Relaxed structures from a DFT study of P at the Σ5 (210)[001] symmetric tilt grain boundary in fcc Ir

They can include metastable forms and reference structures, such as a clean host or a free molecule. Learned potentials proposed many of the starting structures, and made any amorphous part.

A periodic cell (Ir150P), relaxed in r2SCAN with the first 25 atoms held:
151
Lattice="9.6125 4.2988 0 0 8.5976 0 0 0 26.6006" pbc="T T T"
Ir 0 0.479 1.174
Ir 1.923 4.778 1.174
Ir 5.767 4.778 1.174
Ir 3.845 9.077 1.174
Ir 7.69 9.077 1.174
Ir 0 3.017 1.84
Ir 3.845 3.017 1.84
Ir 1.923 7.316 1.84
Ir 5.767 7.316 1.84
Ir 7.69 11.615 1.84
Ir 0 2.996 24.702
Ir 3.845 2.996 24.702
Ir 1.923 7.295 24.702
Ir 5.767 7.295 24.702
Ir 7.69 11.594 24.702
Ir 0 0.45 25.368
Ir 1.923 4.749 25.368
Ir 5.767 4.749 25.368
Ir 3.845 9.048 25.368
Ir 7.69 9.048 25.368
Ir 1.922 2.208 26.577
Ir 0 6.507 26.577
Ir 3.845 6.507 26.577
Ir 7.69 6.507 26.577
Ir 5.767 10.806 26.577
Ir 1.922 1.301 2.738
Ir 0 5.601 2.739
Ir 3.845 5.6 2.739
Ir 7.689 5.6 2.739
Ir 5.767 9.899 2.739
Ir 1.922 3.859 3.634
Ir 5.767 3.858 3.634
Ir 3.846 8.156 3.634
Ir 7.69 8.157 3.634
Ir 9.611 12.455 3.634
Ir -0.001 2.157 4.438
Ir 3.845 2.157 4.438
Ir 1.922 6.458 4.441
Ir 5.769 6.457 4.443
Ir 7.688 10.756 4.442
Ir 3.846 4.734 5.31
Ir 7.689 4.731 5.311
Ir 1.921 9.031 5.31
Ir 5.767 9.03 5.31
Ir 9.608 9.033 5.31
Ir 1.922 3.022 6.19
Ir 5.765 3.017 6.21
Ir 0 7.315 6.211
Ir 3.844 7.315 6.21
Ir 7.691 7.315 6.211
Ir 0.001 1.312 6.991
Ir 1.922 5.605 6.987
Ir 5.768 5.609 6.994
Ir 3.843 9.909 6.991
Ir 7.687 9.908 6.994
Ir 0.002 3.891 7.889
Ir 3.842 3.891 7.889
Ir 7.691 3.89 7.892
Ir 1.922 8.19 7.888
Ir 5.766 8.189 7.891
Ir 1.921 2.169 8.737
Ir 3.845 6.463 8.763
Ir 7.699 6.462 8.755
Ir 5.757 10.761 8.756
Ir 9.61 10.761 8.762
Ir 1.921 4.765 9.575
Ir 5.762 4.761 9.578
Ir 9.609 4.763 9.563
Ir 3.847 9.062 9.563
Ir 7.693 9.06 9.578
Ir 1.921 7.308 10.425
Ir 5.789 7.313 10.437
Ir 7.666 11.612 10.437
Ir 0.006 3.029 10.466
Ir 3.836 3.029 10.466
Ir 1.921 1.322 11.352
Ir 3.858 5.584 11.359
Ir 7.674 5.599 11.372
Ir 5.78 9.897 11.371
Ir 9.597 9.883 11.358
Ir 3.919 8.125 12.038
Ir 9.536 12.422 12.038
Ir 5.772 3.841 12.054
Ir 1.921 3.876 12.068
Ir 7.684 8.14 12.054
Ir 3.954 2.197 13.266
Ir 1.924 6.395 13.284
Ir 5.754 6.399 13.271
Ir 9.502 6.493 13.265
P 1.921 8.738 13.263
Ir 7.702 10.699 13.27
Ir 1.923 3.843 14.474
Ir 5.774 3.814 14.488
Ir 3.915 8.088 14.509
Ir 7.683 8.113 14.488
Ir 9.541 12.387 14.508
Ir 1.921 1.294 15.188
Ir 3.86 5.558 15.183
Ir 7.678 5.576 15.167
Ir 5.779 9.874 15.167
Ir 9.597 9.857 15.184
Ir 0.007 3.004 16.074
Ir 3.838 3.004 16.074
Ir 1.922 7.28 16.113
Ir 5.79 7.288 16.103
Ir 7.667 11.587 16.104
Ir 1.922 4.735 16.964
Ir 5.764 4.733 16.961
Ir 9.61 4.734 16.976
Ir 3.847 9.034 16.976
Ir 7.692 9.032 16.961
Ir 1.922 2.141 17.804
Ir 3.846 6.434 17.779
Ir 7.699 6.434 17.784
Ir 5.757 10.733 17.785
Ir 9.61 10.733 17.78
Ir 0.003 3.864 18.652
Ir 3.842 3.864 18.652
Ir 7.691 3.864 18.651
Ir 1.923 8.163 18.653
Ir 5.766 8.163 18.651
Ir 0 1.284 19.549
Ir 5.768 5.581 19.546
Ir 3.842 9.881 19.548
Ir 7.687 9.88 19.545
Ir 1.922 5.577 19.552
Ir 1.923 2.994 20.349
Ir 5.766 2.988 20.329
Ir 0.001 7.287 20.329
Ir 3.845 7.287 20.329
Ir 7.692 7.287 20.328
Ir 3.847 4.706 21.231
Ir 7.689 4.704 21.23
Ir 1.921 9.004 21.232
Ir 5.766 9.003 21.23
Ir 9.609 9.005 21.23
Ir -0.001 2.13 22.103
Ir 3.846 2.13 22.103
Ir 1.923 6.43 22.099
Ir 5.769 6.43 22.098
Ir 7.688 10.729 22.098
Ir 1.922 3.831 22.906
Ir 5.767 3.831 22.906
Ir 3.846 8.129 22.905
Ir 7.69 8.13 22.906
Ir 9.611 12.428 22.906
Ir 1.922 1.276 23.802
Ir 0 5.576 23.8
Ir 3.845 5.575 23.801
Ir 7.689 5.575 23.8
Ir 5.768 9.874 23.8

A periodic cell (Ir149P), relaxed in r2SCAN with the first 25 atoms held:
150
Lattice="9.6125 4.2988 0 0 8.5976 0 0 0 26.6006" pbc="T T T"
Ir 0 0.479 1.174
Ir 1.923 4.778 1.174
Ir 5.767 4.778 1.174
Ir 3.845 9.077 1.174
Ir 7.69 9.077 1.174
Ir 0 3.017 1.84
Ir 3.845 3.017 1.84
Ir 1.923 7.316 1.84
Ir 5.767 7.316 1.84
Ir 7.69 11.615 1.84
Ir 0 2.996 24.702
Ir 3.845 2.996 24.702
Ir 1.923 7.295 24.702
Ir 5.767 7.295 24.702
Ir 7.69 11.594 24.702
Ir 0 0.45 25.368
Ir 1.923 4.749 25.368
Ir 5.767 4.749 25.368
Ir 3.845 9.048 25.368
Ir 7.69 9.048 25.368
Ir 1.922 2.208 26.577
Ir 0 6.507 26.577
Ir 3.845 6.507 26.577
Ir 7.69 6.507 26.577
Ir 5.767 10.806 26.577
Ir 1.922 1.304 2.752
Ir 0 5.6 2.76
Ir 3.844 5.6 2.761
Ir 7.689 5.604 2.751
Ir 5.767 9.903 2.751
Ir 1.922 3.864 3.648
Ir 5.768 3.867 3.65
Ir 0.001 8.164 3.649
Ir 3.844 8.164 3.649
Ir 7.689 8.166 3.649
Ir 0 2.168 4.46
Ir 3.843 2.168 4.46
Ir 1.922 6.463 4.466
Ir 5.768 6.466 4.459
Ir 7.689 10.765 4.46
Ir 3.85 4.742 5.344
Ir 7.689 4.745 5.332
Ir 1.921 9.045 5.334
Ir 5.767 9.043 5.332
Ir 9.606 9.041 5.344
Ir 5.762 3.033 6.237
Ir 3.846 7.33 6.238
Ir 7.695 7.332 6.238
Ir 9.61 11.629 6.238
Ir 1.922 3.034 6.252
Ir 1.922 5.628 7.02
Ir 5.777 5.626 7.032
Ir 9.611 5.628 7.019
Ir 3.845 9.927 7.019
Ir 7.68 9.925 7.032
Ir 0.008 3.905 7.941
Ir 3.836 3.905 7.941
Ir 7.69 3.912 7.919
Ir 1.922 8.208 7.918
Ir 5.767 8.21 7.919
Ir 1.922 2.185 8.83
Ir 3.855 6.482 8.793
Ir 7.694 6.487 8.795
Ir 5.762 10.786 8.794
Ir 9.601 10.78 8.793
Ir 1.922 4.787 9.625
Ir 5.752 4.781 9.615
Ir 9.608 4.79 9.603
Ir 3.847 9.089 9.604
Ir 7.703 9.08 9.615
Ir 1.921 7.362 10.489
Ir 5.781 7.354 10.48
Ir 7.675 11.653 10.48
Ir 0.075 3.028 10.63
Ir 3.768 3.027 10.629
Ir 1.922 1.253 11.386
Ir 3.855 5.617 11.433
Ir 7.686 5.62 11.405
Ir 5.769 9.919 11.404
Ir 9.599 9.916 11.433
P 1.921 4.324 11.999
Ir 5.771 3.856 12.078
Ir 3.87 8.172 12.068
Ir 7.684 8.155 12.078
Ir 9.585 12.471 12.068
Ir 3.88 2.044 13.309
Ir 9.577 6.343 13.309
Ir 1.922 6.434 13.325
Ir 5.784 6.392 13.277
Ir 7.67 10.692 13.277
Ir 1.921 3.776 14.222
Ir 5.773 3.815 14.476
Ir 3.854 8.1 14.476
Ir 7.685 8.113 14.476
Ir 9.604 12.398 14.476
Ir 1.922 1.276 15.116
Ir 3.856 5.565 15.124
Ir 7.683 5.568 15.14
Ir 5.774 9.867 15.14
Ir 9.601 9.864 15.125
Ir 0.014 2.985 15.996
Ir 3.829 2.983 15.994
Ir 1.922 7.277 16.036
Ir 5.769 7.292 16.054
Ir 7.688 11.591 16.054
Ir 0.005 0.429 16.936
Ir 1.922 4.707 16.87
Ir 5.768 4.73 16.937
Ir 3.84 9.026 16.936
Ir 7.689 9.029 16.937
Ir 1.922 2.138 17.727
Ir 0.003 6.423 17.736
Ir 3.841 6.424 17.736
Ir 7.701 6.432 17.743
Ir 5.755 10.731 17.743
Ir 0.005 3.855 18.605
Ir 3.841 3.855 18.605
Ir 7.691 3.857 18.623
Ir 1.922 8.156 18.62
Ir 5.766 8.156 18.623
Ir 0.002 1.274 19.519
Ir 1.922 5.564 19.496
Ir 5.772 5.575 19.515
Ir 3.841 9.872 19.519
Ir 7.683 9.874 19.516
Ir 1.923 2.984 20.295
Ir 5.764 2.985 20.301
Ir 0.001 7.278 20.298
Ir 3.845 7.278 20.298
Ir 7.694 7.284 20.301
Ir 3.845 4.699 21.202
Ir 7.691 4.7 21.207
Ir 1.921 8.999 21.208
Ir 5.765 8.998 21.207
Ir 9.611 8.999 21.202
Ir 0 2.127 22.081
Ir 3.845 2.127 22.081
Ir 1.922 6.421 22.069
Ir 5.769 6.426 22.08
Ir 7.688 10.725 22.08
Ir 1.922 3.827 22.889
Ir 5.767 3.83 22.89
Ir 0 8.126 22.889
Ir 3.845 8.126 22.89
Ir 7.69 8.129 22.89
Ir 1.922 1.271 23.786
Ir 0 5.571 23.784
Ir 3.845 5.57 23.783
Ir 7.691 5.572 23.787
Ir 5.766 9.871 23.787

A periodic cell (Ir149P), relaxed in r2SCAN with the first 25 atoms held:
150
Lattice="9.6125 4.2988 0 0 8.5976 0 0 0 26.6006" pbc="T T T"
Ir 0 0.479 1.174
Ir 1.923 4.778 1.174
Ir 5.767 4.778 1.174
Ir 3.845 9.077 1.174
Ir 7.69 9.077 1.174
Ir 0 3.017 1.84
Ir 3.845 3.017 1.84
Ir 1.923 7.316 1.84
Ir 5.767 7.316 1.84
Ir 7.69 11.615 1.84
Ir 0 2.996 24.702
Ir 3.845 2.996 24.702
Ir 1.923 7.295 24.702
Ir 5.767 7.295 24.702
Ir 7.69 11.594 24.702
Ir 0 0.45 25.368
Ir 1.923 4.749 25.368
Ir 5.767 4.749 25.368
Ir 3.845 9.048 25.368
Ir 7.69 9.048 25.368
Ir 1.922 2.208 26.577
Ir 0 6.507 26.577
Ir 3.845 6.507 26.577
Ir 7.69 6.507 26.577
Ir 5.767 10.806 26.577
Ir 1.922 1.295 2.753
Ir 0 5.594 2.756
Ir 3.845 5.593 2.756
Ir 7.69 5.595 2.752
Ir 5.766 9.893 2.752
Ir 5.768 3.854 3.649
Ir 3.845 8.15 3.649
Ir -0.001 8.15 3.65
Ir 7.69 8.153 3.649
Ir 1.922 3.851 3.65
Ir 0 2.15 4.459
Ir 3.844 2.15 4.459
Ir 1.922 6.444 4.471
Ir 5.769 6.447 4.46
Ir 7.688 10.747 4.46
Ir 3.845 4.721 5.338
Ir 7.691 4.721 5.333
Ir 1.921 9.021 5.332
Ir 5.765 9.02 5.333
Ir 9.611 9.02 5.338
Ir 1.922 3.004 6.245
Ir 5.763 3.005 6.238
Ir 0 7.299 6.241
Ir 3.844 7.299 6.241
Ir 7.693 7.304 6.238
Ir 0.002 1.293 7.019
Ir 1.922 5.583 7.043
Ir 5.773 5.594 7.023
Ir 3.842 9.891 7.019
Ir 7.684 9.893 7.023
Ir 0.004 3.872 7.936
Ir 3.84 3.872 7.936
Ir 7.691 3.874 7.917
Ir 1.922 8.173 7.921
Ir 5.766 8.173 7.917
Ir 1.922 2.155 8.813
Ir 0.003 6.44 8.803
Ir 3.841 6.441 8.803
Ir 7.701 6.449 8.797
Ir 5.755 10.748 8.797
Ir 0.004 0.445 9.602
Ir 5.768 4.747 9.601
Ir 3.839 9.043 9.602
Ir 7.688 9.046 9.601
Ir 1.922 4.723 9.669
Ir 0.013 2.997 10.545
Ir 3.83 2.996 10.545
Ir 1.921 7.29 10.503
Ir 5.769 7.305 10.486
Ir 7.687 11.604 10.485
Ir 1.921 1.286 11.425
Ir 3.856 5.577 11.414
Ir 7.682 5.581 11.401
Ir 5.773 9.88 11.401
Ir 9.599 9.875 11.415
Ir 5.772 3.831 12.063
Ir 3.853 8.113 12.062
Ir 7.684 8.13 12.064
Ir 9.602 12.412 12.062
Ir 1.923 3.785 12.314
Ir 3.878 2.045 13.234
Ir 9.578 6.344 13.235
Ir 1.923 6.442 13.212
Ir 5.786 6.393 13.266
Ir 7.671 10.691 13.267
Ir 5.772 3.839 14.461
P 1.925 4.329 14.534
Ir 7.687 8.138 14.462
Ir 3.871 8.16 14.471
Ir 9.588 12.458 14.471
Ir 3.856 5.606 15.105
Ir 7.687 5.606 15.136
Ir 5.77 9.905 15.137
Ir 9.604 9.903 15.106
Ir 1.922 1.242 15.156
Ir 0.073 3.013 15.916
Ir 3.77 3.014 15.912
Ir 1.923 7.349 16.052
Ir 5.781 7.34 16.059
Ir 7.676 11.639 16.058
Ir 1.923 4.769 16.913
Ir 5.752 4.765 16.923
Ir 9.609 4.772 16.935
Ir 3.848 9.072 16.935
Ir 7.704 9.064 16.923
Ir 1.922 2.167 17.711
Ir 3.856 6.464 17.747
Ir 7.694 6.469 17.746
Ir 5.763 10.768 17.745
Ir 9.601 10.762 17.747
Ir 0.008 3.887 18.599
Ir 3.837 3.887 18.6
Ir 7.691 3.893 18.622
Ir 1.923 8.191 18.623
Ir 5.768 8.192 18.622
Ir -0.001 1.309 19.52
Ir 1.922 5.608 19.519
Ir 5.777 5.606 19.506
Ir 3.845 9.907 19.52
Ir 7.679 9.905 19.507
Ir 1.923 3.013 20.288
Ir 5.763 3.012 20.301
Ir -0.001 7.309 20.301
Ir 3.847 7.309 20.301
Ir 7.696 7.311 20.301
Ir 3.851 4.72 21.196
Ir 7.689 4.723 21.208
Ir 1.922 9.023 21.205
Ir 5.767 9.022 21.208
Ir 9.606 9.02 21.196
Ir 0.001 2.145 22.08
Ir 3.844 2.145 22.08
Ir 1.922 6.44 22.075
Ir 5.768 6.444 22.081
Ir 7.689 10.743 22.081
Ir 1.922 3.839 22.892
Ir 5.768 3.844 22.889
Ir 0.001 8.14 22.89
Ir 3.844 8.139 22.891
Ir 7.689 8.143 22.889
Ir 1.922 1.281 23.787
Ir 0 5.577 23.78
Ir 3.844 5.577 23.779
Ir 7.69 5.581 23.788
Ir 5.766 9.88 23.788

A periodic cell (Ir150P), relaxed in r2SCAN with the first 25 atoms held:
151
Lattice="9.6125 4.2988 0 0 8.5976 0 0 0 26.6006" pbc="T T T"
Ir 0 0.479 1.174
Ir 1.923 4.778 1.174
Ir 5.767 4.778 1.174
Ir 3.845 9.077 1.174
Ir 7.69 9.077 1.174
Ir 0 3.017 1.84
Ir 3.845 3.017 1.84
Ir 1.923 7.316 1.84
Ir 5.767 7.316 1.84
Ir 7.69 11.615 1.84
Ir 0 2.996 24.702
Ir 3.845 2.996 24.702
Ir 1.923 7.295 24.702
Ir 5.767 7.295 24.702
Ir 7.69 11.594 24.702
Ir 0 0.45 25.368
Ir 1.923 4.749 25.368
Ir 5.767 4.749 25.368
Ir 3.845 9.048 25.368
Ir 7.69 9.048 25.368
Ir 1.922 2.208 26.577
Ir 0 6.507 26.577
Ir 3.845 6.507 26.577
Ir 7.69 6.507 26.577
Ir 5.767 10.806 26.577
Ir 1.923 1.297 2.737
Ir -0.001 5.598 2.734
Ir 3.846 5.598 2.734
Ir 7.689 5.596 2.736
Ir 5.768 9.895 2.736
Ir 1.923 3.853 3.623
Ir 5.768 3.852 3.628
Ir 3.846 8.152 3.63
Ir 7.691 8.151 3.628
Ir 9.611 12.451 3.63
Ir 0.001 2.15 4.434
Ir 3.845 2.15 4.434
Ir 5.767 6.45 4.436
Ir 1.923 6.453 4.43
Ir 7.69 10.749 4.436
Ir 3.846 4.725 5.301
Ir 7.687 4.723 5.306
Ir 1.922 9.02 5.306
Ir 5.769 9.022 5.306
Ir 9.61 9.024 5.301
Ir 1.923 3.009 6.177
Ir 5.764 3.007 6.197
Ir 3.846 7.305 6.203
Ir 7.694 7.306 6.198
Ir 9.611 11.604 6.203
Ir 0 1.297 6.982
Ir 1.923 5.604 6.966
Ir 5.77 5.597 6.985
Ir 3.845 9.895 6.981
Ir 7.688 9.896 6.985
Ir 0.008 3.881 7.866
Ir 3.838 3.881 7.866
Ir 7.689 3.875 7.882
Ir 1.922 8.169 7.883
Ir 5.769 8.174 7.882
Ir 1.922 2.163 8.718
Ir -0.001 6.448 8.748
Ir 3.846 6.448 8.748
Ir 7.688 6.449 8.744
Ir 5.77 10.748 8.744
Ir 1.923 4.739 9.531
Ir 5.762 4.747 9.564
Ir 9.602 4.745 9.56
Ir 3.856 9.044 9.56
Ir 7.694 9.046 9.565
Ir 3.855 3.026 10.429
Ir 5.769 7.301 10.445
Ir 9.602 7.324 10.429
Ir 7.688 11.6 10.445
Ir 1.922 7.273 10.471
Ir 1.923 1.2 11.208
Ir 7.668 5.572 11.331
Ir 5.788 9.871 11.333
Ir 3.873 5.579 11.358
Ir 9.584 9.877 11.358
Ir 5.786 3.828 12.043
Ir 1.922 3.964 12.025
Ir 7.671 8.127 12.044
Ir 3.868 8.101 12.055
Ir 9.589 12.399 12.055
P 1.92 2.006 13.271
Ir 4.18 2.046 13.269
Ir 9.274 6.341 13.267
Ir 1.923 6.381 13.27
Ir 5.762 6.35 13.27
Ir 7.699 10.65 13.271
Ir 5.79 3.818 14.496
Ir 1.926 3.959 14.513
Ir 3.869 8.091 14.483
Ir 7.67 8.117 14.496
Ir 9.592 12.389 14.483
Ir 3.876 5.57 15.184
Ir 7.671 5.564 15.208
Ir 5.788 9.862 15.206
Ir 9.585 9.868 15.184
Ir 1.924 1.19 15.332
Ir 3.856 3.015 16.111
Ir 1.924 7.263 16.069
Ir 5.769 7.291 16.094
Ir 9.604 7.314 16.111
Ir 7.69 11.59 16.094
Ir 1.924 4.726 17.008
Ir 5.764 4.734 16.974
Ir 9.603 4.732 16.978
Ir 3.857 9.03 16.978
Ir 7.696 9.033 16.974
Ir 1.923 2.15 17.822
Ir 0 6.433 17.792
Ir 3.847 6.434 17.793
Ir 7.689 6.435 17.796
Ir 5.771 10.734 17.796
Ir 0.008 3.867 18.674
Ir 3.839 3.867 18.674
Ir 7.691 3.861 18.658
Ir 1.924 8.155 18.657
Ir 5.77 8.16 18.658
Ir 0 1.28 19.557
Ir 1.923 5.586 19.574
Ir 5.771 5.58 19.554
Ir 3.846 9.878 19.557
Ir 7.688 9.879 19.554
Ir 5.766 2.988 20.341
Ir 0.001 7.286 20.336
Ir 3.848 7.287 20.336
Ir 7.695 7.288 20.341
Ir 1.924 2.991 20.362
Ir 3.847 4.706 21.24
Ir 7.688 4.704 21.235
Ir 1.923 9.001 21.234
Ir 5.769 9.003 21.234
Ir 9.61 9.005 21.239
Ir 0.001 2.129 22.107
Ir 3.846 2.129 22.107
Ir 1.924 6.432 22.111
Ir 5.768 6.429 22.105
Ir 7.69 10.728 22.105
Ir 1.923 3.83 22.916
Ir 5.768 3.83 22.911
Ir -0.001 8.129 22.908
Ir 3.847 8.129 22.909
Ir 7.691 8.129 22.911
Ir 1.923 1.276 23.802
Ir -0.001 5.576 23.806
Ir 3.845 5.576 23.805
Ir 7.689 5.574 23.803
Ir 5.768 9.873 23.803

A periodic cell (Ir149P), relaxed in r2SCAN with the first 25 atoms held:
150
Lattice="9.6125 4.2988 0 0 8.5976 0 0 0 26.6006" pbc="T T T"
Ir 0 0.479 1.174
Ir 1.923 4.778 1.174
Ir 5.767 4.778 1.174
Ir 3.845 9.077 1.174
Ir 7.69 9.077 1.174
Ir 0 3.017 1.84
Ir 3.845 3.017 1.84
Ir 1.923 7.316 1.84
Ir 5.767 7.316 1.84
Ir 7.69 11.615 1.84
Ir 0 2.996 24.702
Ir 3.845 2.996 24.702
Ir 1.923 7.295 24.702
Ir 5.767 7.295 24.702
Ir 7.69 11.594 24.702
Ir 0 0.45 25.368
Ir 1.923 4.749 25.368
Ir 5.767 4.749 25.368
Ir 3.845 9.048 25.368
Ir 7.69 9.048 25.368
Ir 1.922 2.208 26.577
Ir 0 6.507 26.577
Ir 3.845 6.507 26.577
Ir 7.69 6.507 26.577
Ir 5.767 10.806 26.577
Ir 1.922 1.301 2.748
Ir 0 5.602 2.745
Ir 3.845 5.602 2.746
Ir 7.689 5.601 2.746
Ir 5.768 9.9 2.746
Ir 1.923 3.861 3.645
Ir 5.768 3.862 3.643
Ir 0 8.161 3.645
Ir 3.845 8.161 3.645
Ir 7.69 8.161 3.642
Ir 5.768 6.461 4.45
Ir 3.846 2.161 4.45
Ir 1.922 6.461 4.45
Ir 9.611 6.46 4.451
Ir 7.689 10.759 4.45
Ir 3.847 4.739 5.323
Ir 7.689 4.739 5.323
Ir 1.922 9.036 5.326
Ir 5.767 9.038 5.323
Ir 9.609 9.038 5.322
Ir 1.923 3.026 6.215
Ir 5.766 3.025 6.229
Ir -0.001 7.323 6.231
Ir 3.846 7.323 6.231
Ir 7.691 7.324 6.229
Ir 0.002 1.316 7.01
Ir 1.922 5.617 7.001
Ir 5.77 5.617 7.004
Ir 3.843 9.913 7.01
Ir 7.687 9.916 7.005
Ir 0.008 3.9 7.907
Ir 3.838 3.901 7.906
Ir 7.694 3.9 7.912
Ir 1.922 8.199 7.917
Ir 5.764 8.199 7.912
Ir 1.922 2.181 8.781
Ir 0.004 6.475 8.789
Ir 3.84 6.475 8.788
Ir 7.696 6.473 8.783
Ir 5.761 10.772 8.783
Ir 0.013 0.482 9.603
Ir 1.922 4.767 9.592
Ir 5.757 4.772 9.58
Ir 3.832 9.08 9.604
Ir 7.699 9.07 9.58
Ir 0.013 3.047 10.487
Ir 3.832 3.047 10.488
Ir 1.923 7.324 10.501
Ir 5.775 7.328 10.471
Ir 7.682 11.628 10.47
Ir 3.845 5.603 11.417
Ir 7.675 5.612 11.379
Ir 5.782 9.91 11.378
Ir 9.611 9.902 11.417
Ir 1.922 1.294 11.479
Ir 1.921 3.932 12.125
Ir 5.775 3.875 12.058
Ir 3.898 8.12 12.059
Ir 7.682 8.174 12.059
Ir 9.56 12.42 12.059
Ir 4.005 2.126 13.234
Ir 9.454 6.423 13.234
Ir 1.922 6.409 13.271
Ir 5.752 6.394 13.268
Ir 7.705 10.694 13.269
P 1.923 1.199 13.875
Ir 1.923 3.527 14.547
Ir 5.783 3.806 14.48
Ir 7.677 8.105 14.48
Ir 0.12 8.183 14.492
Ir 3.722 8.187 14.492
Ir 0.025 5.558 15.125
Ir 3.823 5.559 15.124
Ir 7.692 5.572 15.17
Ir 5.766 9.871 15.17
Ir 5.739 7.287 16.029
Ir 7.72 11.587 16.029
Ir 3.882 2.993 16.106
Ir 1.923 7.246 16.098
Ir 9.576 7.292 16.107
Ir 1.924 4.693 16.92
Ir 5.776 4.723 16.939
Ir 7.682 9.022 16.939
Ir 0.007 0.437 16.955
Ir 3.839 9.035 16.956
Ir 3.853 6.417 17.748
Ir 9.606 10.715 17.749
Ir 1.923 2.127 17.752
Ir 7.669 6.415 17.768
Ir 5.79 10.714 17.768
Ir 3.849 3.851 18.64
Ir 7.697 3.852 18.635
Ir 1.923 8.158 18.618
Ir 5.762 8.151 18.634
Ir 9.61 8.15 18.639
Ir 0 1.28 19.527
Ir 1.922 5.564 19.524
Ir 5.767 5.566 19.541
Ir 3.844 9.877 19.528
Ir 7.691 9.865 19.541
Ir 1.923 2.986 20.329
Ir 5.779 2.981 20.308
Ir 0.004 7.278 20.305
Ir 3.843 7.279 20.305
Ir 7.681 7.281 20.308
Ir 3.848 4.7 21.219
Ir 7.693 4.702 21.221
Ir 1.922 9.001 21.21
Ir 5.764 9 21.221
Ir 9.609 8.999 21.219
Ir 0.001 2.127 22.094
Ir 3.845 2.127 22.094
Ir 1.923 6.426 22.085
Ir 5.767 6.424 22.091
Ir 7.691 10.723 22.091
Ir 1.923 3.825 22.89
Ir 5.767 3.828 22.898
Ir 0.001 8.126 22.895
Ir 3.844 8.126 22.895
Ir 7.691 8.127 22.898
Ir 1.922 1.272 23.796
Ir 0 5.574 23.796
Ir 3.844 5.575 23.796
Ir 7.69 5.572 23.79
Ir 5.767 9.871 23.791
